Relaxed crystal structures

Li2In2TeS3 (C2), relaxed in r2SCAN+rVV10:
{"group": "I2", "cell": {"a": 5.951, "b": 5.792, "c": 11.467, "beta": 91.08}, "sites": [["Li", "4c", 0.7193, 0.98, 0.8574], ["In", "4c", 0.2612, 0.5222, 0.8729], ["Te", "2a", 0, 0.2278, 0], ["S", "2b", 0, 0.2717, 0.5], ["S", "4c", 0.4949, 0.2641, 0.7501]]}

K2In2TeS3 (C2/c), relaxed in r2SCAN+rVV10:
{"group": "C2/c", "cell": {"a": 11.222, "b": 11.446, "c": 15.234, "beta": 97.27}, "sites": [["K", "8f", 0.4881, 0.322, 0.1258], ["K", "8f", 0.2637, 0.0992, 0.3688], ["In", "8f", 0.0973, 0.2052, 0.152], ["In", "8f", 0.1393, 0.4404, 0.3417], ["S", "4e", 0, 0.0704, 0.25], ["S", "4e", 0, 0.5731, 0.25], ["Te", "8f", 0.2208, 0.0787, 0.0402], ["S", "8f", 0.2513, 0.3309, 0.2379], ["S", "8f", 0.0642, 0.3017, 0.445]]}

Cs2In2TeS3 (C2/c), relaxed in r2SCAN+rVV10:
{"group": "C2/c", "cell": {"a": 11.572, "b": 11.594, "c": 16.784, "beta": 99.31}, "sites": [["Cs", "8f", 0.4748, 0.3127, 0.1207], ["Cs", "8f", 0.2825, 0.0762, 0.3813], ["In", "8f", 0.0953, 0.199, 0.1641], ["In", "8f", 0.1384, 0.4328, 0.334], ["S", "4e", 0, 0.0673, 0.25], ["S", "4e", 0, 0.5638, 0.25], ["Te", "8f", 0.207, 0.067, 0.0624], ["S", "8f", 0.2474, 0.3195, 0.2455], ["S", "8f", 0.0494, 0.3114, 0.4283]]}

Cs2In2TeS3 (Cm), relaxed in r2SCAN+rVV10:
{"group": "Cm", "cell": {"a": 8.289, "b": 12.504, "c": 6.676, "beta": 124.35}, "sites": [["Cs", "4b", 0, 0.2066, 0], ["In", "2a", 0.4823, 0, 0.7744], ["In", "2a", 0.5146, 0, 0.3115], ["Te", "2a", 0.8196, 0, 0.2522], ["S", "2a", 0.2384, 0, 0.8781], ["S", "4b", 0.4848, 0.1508, 0.5314]]}

In3TeS2Cl3 (Cmc21), relaxed in r2SCAN+rVV10:
{"group": "Cmc2_1", "cell": {"a": 12.199, "b": 14.07, "c": 5.892}, "sites": [["In", "4a", 0, 0.3121, 0], ["In", "8b", 0.3254, 0.3159, -0.0147], ["S", "8b", 0.1643, 0.3322, 0.2473], ["Te", "4a", 0.5, 0.3637, 0.2691], ["Cl", "4a", 0, 0.4274, 0.7103], ["Cl", "8b", 0.3069, 0.4328, 0.6973]]}

In2TeO5 (P-1), relaxed in r2SCAN+rVV10:
{"group": "P-1", "cell": {"a": 5.335, "b": 5.545, "c": 7.89, "alpha": 76.19, "beta": 107.42, "gamma": 94.73}, "sites": [["In", "2i", -0.0008, 0.211, 0.139], ["In", "2i", 0.5999, 0.7094, 0.1214], ["Te", "2i", 0.2784, 0.7702, 0.4538], ["O", "2i", 0.2581, 0.482, 0.0366], ["O", "2i", 0.279, -0.0361, 0.0642], ["O", "2i", 0.7816, 0.342, 0.3173], ["O", "2i", 0.9157, 0.8495, 0.3109], ["O", "2i", 0.3112, 0.1264, 0.3998]]}

In2TeO5 (P-1), relaxed in r2SCAN+rVV10:
{"group": "P-1", "cell": {"a": 5.302, "b": 5.673, "c": 8.241, "alpha": 101.83, "beta": 95.71, "gamma": 89.67}, "sites": [["In", "2i", 0.7612, 1.0099, 0.1054], ["In", "2i", 0.2523, 0.5103, 0.1368], ["Te", "2i", 0.8085, 0.7543, 0.4286], ["O", "2i", 0.9483, 0.2543, -0.0091], ["O", "2i", 0.4196, 0.1834, 0.1311], ["O", "2i", 0.6164, 0.6909, 0.2058], ["O", "2i", 0.9122, 1.0436, 0.3625], ["O", "2i", 0.0844, 0.5662, 0.3621]]}

Ag2In2TeS3 (C2), relaxed in r2SCAN+rVV10:
{"group": "I2", "cell": {"a": 6.091, "b": 5.931, "c": 11.621, "beta": 91.14}, "sites": [["Ag", "4c", 0.721, 0.98, 0.8578], ["In", "4c", 0.2608, 0.5163, 0.8724], ["Te", "2a", 0, 0.2358, 0], ["S", "2b", 0, 0.2501, 0.5], ["S", "4c", 0.4822, 0.2614, 0.7487]]}

Rb2In2TeS3 (C2/c), relaxed in r2SCAN+rVV10:
{"group": "C2/c", "cell": {"a": 11.397, "b": 11.518, "c": 15.847, "beta": 97.76}, "sites": [["Rb", "8f", 0.4849, 0.3204, 0.1232], ["Rb", "8f", 0.2704, 0.0933, 0.3741], ["In", "8f", 0.0967, 0.2051, 0.1571], ["In", "8f", 0.1383, 0.4397, 0.3379], ["S", "4e", 0, 0.0718, 0.25], ["S", "4e", 0, 0.5715, 0.25], ["Te", "8f", 0.2174, 0.0769, 0.0502], ["S", "8f", 0.2488, 0.3297, 0.2397], ["S", "8f", 0.0578, 0.3075, 0.4378]]}

Cs2In2TeS3 (C2/c), relaxed in r2SCAN+rVV10:
{"group": "C2/c", "cell": {"a": 11.391, "b": 11.486, "c": 16.94, "beta": 99.69}, "sites": [["Cs", "8f", 0.4605, 0.3109, 0.0907], ["Cs", "8f", 0.286, 0.0641, 0.3996], ["In", "8f", 0.0974, 0.1814, 0.1641], ["In", "8f", 0.1406, 0.4442, 0.3353], ["S", "4e", 0, 0.0522, 0.25], ["S", "4e", 0, 0.5738, 0.25], ["S", "8f", 0.2056, 0.0615, 0.0746], ["Te", "8f", 0.2758, 0.313, 0.2494], ["S", "8f", 0.044, 0.3134, 0.4236]]}

Rb2In2TeS3 (C2/c), relaxed in r2SCAN+rVV10:
{"group": "C2/c", "cell": {"a": 11.429, "b": 11.326, "c": 16.258, "beta": 101.9}, "sites": [["Rb", "8f", 0.4453, 0.2984, 0.1221], ["Rb", "8f", 0.284, 0.0407, 0.381], ["In", "8f", 0.1068, 0.1741, 0.1676], ["In", "8f", 0.1524, 0.4312, 0.3389], ["S", "4e", 0, 0.0417, 0.25], ["S", "4e", 0, 0.5576, 0.25], ["S", "8f", 0.2097, 0.0672, 0.0709], ["S", "8f", 0.2599, 0.3003, 0.2572], ["Te", "8f", 0.0578, 0.2951, 0.4487]]}

Rb2In2TeS3 (Fmm2), relaxed in r2SCAN+rVV10:
{"group": "Fmm2", "cell": {"a": 6.915, "b": 11.906, "c": 11.459}, "sites": [["Rb", "8b", 0.25, 0.25, 0.25], ["In", "8d", 0.2579, 0, -0.0115], ["Te", "4a", 0, 0, 0.1753], ["S", "4a", 0, 0, 0.8336], ["S", "8c", 0, 0.1568, 0.4924]]}
